Relaxed structures from a DFT study of F in place of O at the 180° domain wall on (010) in polar orthorhombic (Pca21) Hf0.5Zr0.5O2

They can include metastable forms and reference structures, such as a clean host or a free molecule. Learned potentials proposed many of the starting structures, and made any amorphous part.

The defect with the wall at one place (FHf36O143Zr36, charge +1), relaxed in r2SCAN+rVV10:
216
Lattice="5.0629 5.2509 0 -5.0629 5.2509 0 -0.0001 0.0004 45.5355" pbc="T T T"
O -1.297 4.09 0.014
O 3.766 4.09 0.014
O -3.842 6.313 0.021
O 1.22 6.313 0.021
Hf 0.009 2.546 1.215
Zr -2.484 5.334 1.238
Zr 2.579 5.334 1.238
Hf 0.009 7.797 1.215
O 1.733 1.941 2.243
O 1.733 7.192 2.243
O -0.794 6.048 2.281
O 4.269 6.048 2.281
O -0.873 3.454 2.804
O -0.873 8.705 2.804
O -3.406 4.533 2.852
O 1.657 4.534 2.853
Zr -2.594 2.787 3.887
Zr 2.469 2.787 3.887
Hf -0.064 5.12 3.905
Hf -0.064 10.371 3.905
O -1.309 1.442 4.905
O -3.855 6.469 4.902
O 1.207 6.469 4.902
O -1.309 6.693 4.905
O 1.213 3.85 5.264
O -1.302 4.059 5.262
O 3.761 4.059 5.262
O 1.213 9.101 5.264
Hf -0.053 7.733 6.25
Hf -0.053 2.482 6.25
Zr -2.583 5.424 6.256
Zr 2.48 5.424 6.256
O 1.763 1.965 7.242
O 1.763 7.216 7.242
O -0.757 5.99 7.269
O 4.306 5.99 7.269
O -0.76 3.36 7.948
O -0.76 8.611 7.949
O -3.301 4.594 7.976
O 1.762 4.594 7.976
Zr -2.597 2.805 8.936
Zr 2.467 2.805 8.936
Hf -0.065 5.099 8.944
Hf -0.066 10.35 8.944
O 1.189 1.24 9.932
O -1.328 1.415 9.934
O 1.189 6.491 9.932
O -1.328 6.666 9.935
O 1.201 3.863 10.328
O -1.315 4.043 10.326
O 3.748 4.043 10.327
O 1.201 9.114 10.328
Hf -0.071 2.474 11.278
Zr -2.6 5.427 11.284
Zr 2.462 5.428 11.285
Hf -0.069 7.725 11.28
O 1.754 1.963 12.28
O -0.765 5.986 12.307
O 4.299 5.986 12.306
O 1.757 7.217 12.278
O -0.753 3.349 12.997
O -3.294 4.599 13.025
O 1.768 4.598 13.024
O -0.753 8.602 12.997
Zr -2.597 2.804 13.968
Zr 2.464 2.804 13.965
Hf -0.068 5.095 13.976
Hf -0.064 10.348 13.974
O 1.185 1.237 14.982
O -1.333 1.413 14.98
O 1.182 6.489 14.972
O -1.337 6.665 14.978
O 1.203 3.854 15.372
O -1.315 4.045 15.367
O 3.75 4.044 15.364
O 1.203 9.108 15.371
Hf -0.073 2.471 16.32
Zr -2.605 5.422 16.32
Zr 2.462 5.418 16.312
Hf -0.081 7.728 16.306
O 1.718 7.192 17.325
O 1.725 1.943 17.36
O -0.787 6.002 17.36
O 4.274 5.994 17.365
O -0.764 3.36 18.021
O -0.753 8.61 18.033
O -3.298 4.594 18.061
O 1.77 4.586 18.054
Zr -2.602 2.777 18.974
Zr 2.497 2.79 19.014
Hf -0.03 5.11 18.988
Hf -0.046 10.355 19.02
O -1.332 1.441 20.019
O -3.87 6.446 20.136
O 1.198 6.442 20.064
O -1.315 6.68 20.059
O 1.223 3.801 20.404
O -1.294 4.061 20.363
O 3.773 4.08 20.398
O 1.227 9.046 20.381
Hf -0.145 2.522 21.316
Zr -2.559 5.329 21.361
Zr 2.473 5.398 21.412
Hf -0.069 7.747 21.398
F 1.644 1.967 22.465
O -0.957 6.125 22.538
O 4.218 6.111 22.475
O 1.635 7.149 22.474
O -0.831 3.455 22.965
O 1.706 4.535 23.042
O -3.38 4.627 23.016
O -0.831 8.696 23.019
Zr -2.504 2.739 24.075
Hf 0.01 5.192 24.075
Hf -0.027 10.442 24.094
Zr 2.619 2.763 24.188
O -1.26 1.514 25.24
O -3.794 6.413 25.209
O 1.182 3.708 25.302
O -1.331 4.221 25.285
O 3.703 4.21 25.321
O 1.244 6.401 25.273
O -1.263 6.774 25.326
O 1.176 8.965 25.264
Hf -0.125 2.703 26.539
Zr -2.669 5.197 26.548
Zr 2.348 5.193 26.593
Hf -0.075 7.971 26.565
O -1.816 3.347 27.532
O 0.716 4.421 27.605
O -1.784 8.603 27.564
O 0.737 9.688 27.582
O 0.873 1.749 28.022
O 0.886 6.983 28.038
O -1.671 6.01 28.105
O 3.409 6.03 28.088
Hf -0.01 0.124 29.216
Hf -0.019 5.376 29.233
Zr -2.544 7.718 29.198
Zr 2.527 7.722 29.205
O 1.21 3.788 30.195
O -1.307 4.044 30.188
O 3.759 4.05 30.191
O 1.21 9.039 30.187
O -1.279 1.404 30.534
O -3.83 6.433 30.526
O 1.237 6.44 30.533
O -1.282 6.655 30.54
Hf -0.033 2.763 31.576
Zr -2.572 5.073 31.582
Zr 2.495 5.071 31.581
Hf -0.034 8.017 31.574
O -1.853 3.276 32.527
O -1.852 8.527 32.529
O 0.669 4.51 32.554
O 0.671 9.761 32.554
O 0.697 1.867 33.223
O 0.693 7.12 33.225
O -1.827 5.91 33.252
O 3.238 5.912 33.251
Hf -0.017 0.137 34.268
Hf -0.016 5.388 34.267
Zr -2.547 7.69 34.26
Zr 2.514 7.69 34.259
O 1.226 3.816 35.218
O -1.289 4.004 35.217
O 3.774 4.004 35.218
O 1.226 9.068 35.218
O -1.275 1.374 35.607
O -3.821 6.446 35.606
O 1.242 6.446 35.606
O -1.275 6.625 35.608
Hf -0.021 2.761 36.604
Zr -2.554 5.058 36.611
Zr 2.509 5.058 36.611
Hf -0.02 8.012 36.604
O -1.846 3.266 37.569
O 0.676 4.5 37.596
O -1.846 8.517 37.569
O 0.676 9.751 37.596
O 0.676 1.868 38.274
O -1.843 5.895 38.3
O 3.22 5.896 38.3
O 0.676 7.119 38.274
Hf -0.029 0.125 39.298
Hf -0.029 5.376 39.298
Zr -2.561 7.686 39.291
Zr 2.502 7.686 39.291
O 1.219 3.798 40.282
O -1.296 4.008 40.28
O 3.767 4.008 40.28
O 1.219 9.049 40.282
O -1.288 1.388 40.642
O -3.834 6.415 40.639
O 1.229 6.415 40.639
O -1.288 6.639 40.642
Hf -0.017 2.736 41.643
Hf -0.017 7.987 41.643
Zr -2.551 5.07 41.66
Zr 2.512 5.07 41.66
O -1.74 3.321 42.691
O 0.791 4.403 42.739
O -1.74 8.572 42.691
O 0.791 9.654 42.74
O 0.716 1.808 43.264
O -1.81 5.915 43.301
O 3.252 5.915 43.301
O 0.716 7.059 43.264
Zr 2.407 2.522 44.311
Hf -0.087 5.31 44.333
Hf 4.976 5.31 44.333
Zr 2.407 7.773 44.311
O -1.296 1.542 45.524
O 1.214 3.766 45.529
O -1.296 6.793 45.524
O 1.214 9.017 45.529

The defect with the wall at one place (FHf36O143Zr36, charge +1), relaxed in r2SCAN+rVV10:
216
Lattice="5.0629 5.2509 0 -5.0629 5.2509 0 -0.0001 0.0004 45.5355" pbc="T T T"
O -1.303 4.092 0.018
O 3.76 4.092 0.017
O -3.851 6.315 0.021
O 1.212 6.315 0.021
Hf 0.001 2.548 1.213
Zr -2.491 5.337 1.238
Zr 2.572 5.338 1.238
Hf 0.001 7.799 1.213
O 1.727 1.945 2.242
O 1.728 7.196 2.242
O -0.799 6.05 2.281
O 4.264 6.05 2.281
O -0.876 3.456 2.804
O -0.876 8.707 2.804
O -3.409 4.537 2.854
O 1.654 4.537 2.854
Zr -2.596 2.788 3.887
Zr 2.466 2.788 3.887
Hf -0.067 5.121 3.904
Hf -0.067 10.372 3.904
O -1.311 1.443 4.904
O -3.857 6.47 4.902
O 1.205 6.47 4.901
O -1.311 6.694 4.904
O 1.212 3.851 5.264
O -1.303 4.059 5.263
O 3.76 4.059 5.263
O 1.211 9.102 5.264
Hf -0.054 2.482 6.249
Hf -0.053 7.732 6.249
Zr -2.584 5.424 6.255
Zr 2.479 5.424 6.255
O 1.764 1.965 7.241
O 1.764 7.216 7.241
O -0.756 5.989 7.268
O 4.307 5.989 7.268
O -0.757 3.36 7.948
O -0.757 8.61 7.949
O -3.298 4.594 7.975
O 1.765 4.594 7.976
Zr -2.593 2.804 8.934
Zr 2.47 2.804 8.935
Hf -0.062 5.098 8.943
Hf -0.062 10.349 8.943
O 1.193 1.24 9.931
O -1.323 1.414 9.933
O 1.193 6.491 9.931
O -1.323 6.665 9.934
O 1.206 3.863 10.328
O -1.31 4.042 10.326
O 3.753 4.041 10.326
O 1.206 9.114 10.328
Hf -0.065 2.472 11.277
Zr -2.594 5.427 11.283
Zr 2.468 5.427 11.283
Hf -0.063 7.723 11.278
O 1.763 1.963 12.277
O -0.756 5.984 12.305
O 4.308 5.983 12.304
O 1.766 7.217 12.276
O -0.743 3.348 12.997
O -3.284 4.598 13.024
O 1.778 4.598 13.024
O -0.743 8.6 12.997
Zr -2.588 2.803 13.966
Zr 2.473 2.803 13.963
Hf -0.059 5.093 13.975
Hf -0.055 10.347 13.972
O -1.322 1.41 14.976
O -3.868 6.49 14.977
O 1.192 6.49 14.967
O -1.326 6.663 14.974
O 1.214 3.857 15.372
O -1.304 4.041 15.368
O 3.76 4.041 15.364
O 1.213 9.111 15.371
Hf -0.06 2.469 16.316
Zr -2.592 5.425 16.316
Zr 2.474 5.42 16.309
Hf -0.068 7.727 16.304
O 1.753 1.952 17.346
O -0.758 5.992 17.347
O 1.748 7.203 17.311
O 4.3 5.986 17.354
O -0.741 3.354 18.029
O -0.733 8.606 18.036
O -3.276 4.601 18.065
O 1.788 4.593 18.06
Zr -2.594 2.784 18.973
Zr 2.5 2.8 19.013
Hf -0.025 5.106 18.99
Hf -0.038 10.352 19.018
O -1.319 1.429 20
O 1.211 6.463 20.03
O -1.306 6.671 20.029
O -3.853 6.472 20.105
O 1.231 3.829 20.421
O -1.288 4.039 20.376
O 3.78 4.061 20.404
O 1.236 9.08 20.387
Hf -0.122 2.505 21.315
Zr -2.537 5.349 21.335
Zr 2.494 5.422 21.388
Hf -0.04 7.733 21.384
O -0.722 0.784 22.388
F 1.783 2.003 22.392
O -0.797 6.027 22.413
O 1.774 7.218 22.378
O -0.743 3.398 23.027
O -3.293 4.642 23.058
O 1.772 4.564 23.084
O -0.764 8.654 23.057
Zr -2.556 2.823 24.079
Hf -0.028 5.144 24.082
Hf -0.024 10.4 24.08
Zr 2.549 2.887 24.202
O -3.802 6.534 25.025
O -1.267 1.474 25.069
O 1.251 6.502 25.068
O -1.254 6.736 25.094
O -1.287 4.109 25.406
O 3.769 4.106 25.436
O 1.224 9.135 25.413
O 1.231 3.898 25.465
Hf -0.049 2.531 26.454
Zr -2.567 5.445 26.467
Zr 2.487 5.463 26.49
Hf -0.02 7.781 26.47
O 1.701 1.959 27.451
O -0.828 6.093 27.517
O 4.24 6.096 27.509
O 1.706 7.21 27.474
O -0.802 3.454 28.052
O -3.339 4.604 28.083
O 1.735 4.611 28.11
O -0.8 8.702 28.058
Zr -2.494 2.749 29.143
Zr 2.56 2.743 29.129
Hf -0.008 5.2 29.156
Hf -0.008 10.447 29.15
O -1.266 1.5 30.288
O 1.173 3.708 30.318
O -3.82 6.411 30.318
O 1.241 6.416 30.329
O -1.268 6.752 30.289
O 1.175 8.965 30.315
O -1.341 4.203 30.355
O 3.723 4.201 30.354
Hf -0.109 2.698 31.573
Zr -2.694 5.172 31.606
Zr 2.372 5.165 31.604
Hf -0.108 7.949 31.569
O -1.824 3.312 32.577
O 0.706 4.424 32.626
O -1.823 8.562 32.579
O 0.706 9.676 32.624
O 0.829 1.749 33.096
O 0.823 7.004 33.101
O -1.705 5.984 33.157
O 3.358 5.985 33.154
Zr -2.559 7.707 34.238
Zr 2.502 7.707 34.237
Hf -0.028 0.115 34.259
Hf -0.027 5.367 34.26
O 1.201 3.784 35.234
O -1.316 4.031 35.23
O 3.747 4.031 35.231
O 1.201 9.036 35.234
O -1.299 1.392 35.58
O -3.846 6.426 35.578
O 1.217 6.426 35.58
O -1.299 6.643 35.582
Hf -0.047 2.753 36.606
Zr -2.581 5.064 36.614
Zr 2.482 5.064 36.614
Hf -0.046 8.004 36.607
O -1.855 3.274 37.578
O 0.667 4.492 37.604
O -1.855 8.525 37.578
O 0.667 9.743 37.605
O 0.678 1.859 38.262
O -1.844 5.905 38.29
O 3.22 5.905 38.289
O 0.678 7.11 38.263
Hf -0.042 0.124 39.297
Hf -0.042 5.375 39.297
Zr -2.575 7.689 39.29
Zr 2.488 7.689 39.29
O 1.205 3.796 40.284
O -1.31 4.013 40.283
O 3.753 4.013 40.283
O 1.205 9.047 40.284
O -1.301 1.393 40.639
O -3.848 6.414 40.636
O 1.215 6.414 40.636
O -1.301 6.644 40.639
Hf -0.029 2.737 41.644
Hf -0.029 7.987 41.644
Zr -2.564 5.073 41.661
Zr 2.499 5.073 41.661
O -1.748 3.324 42.693
O 0.783 4.401 42.743
O -1.747 8.575 42.693
O 0.783 9.652 42.743
O 0.709 1.806 43.261
O -1.817 5.917 43.3
O 3.246 5.917 43.3
O 0.709 7.057 43.261
Zr 2.397 2.523 44.31
Hf -0.096 5.311 44.334
Hf 4.967 5.311 44.334
Zr 2.397 7.774 44.31
O -1.305 1.545 45.523
O 1.206 3.767 45.527
O -1.305 6.796 45.523
O 1.206 9.019 45.527
